Relaxed crystal structures

RbCuZrS3 (Cmcm), relaxed in PBE:
{"group": "Cmcm", "cell": {"a": 3.781, "b": 14.953, "c": 9.846}, "sites": [["Rb", "4c", 0, 0.7439, 0.25], ["Cu", "4c", 0, 0.4674, 0.25], ["Zr", "4a", 0, 0, 0], ["S", "8f", 0, 0.3855, 0.053], ["S", "4c", 0, 0.0596, 0.25]]}

Ni3S2 (R32), relaxed in PBE:
{"group": "R32", "cell": {"a": 5.723, "c": 7.135}, "sites": [["Ni", "9e", 0.2561, 0, 0.5], ["S", "6c", 0, 0, 0.2553]]}
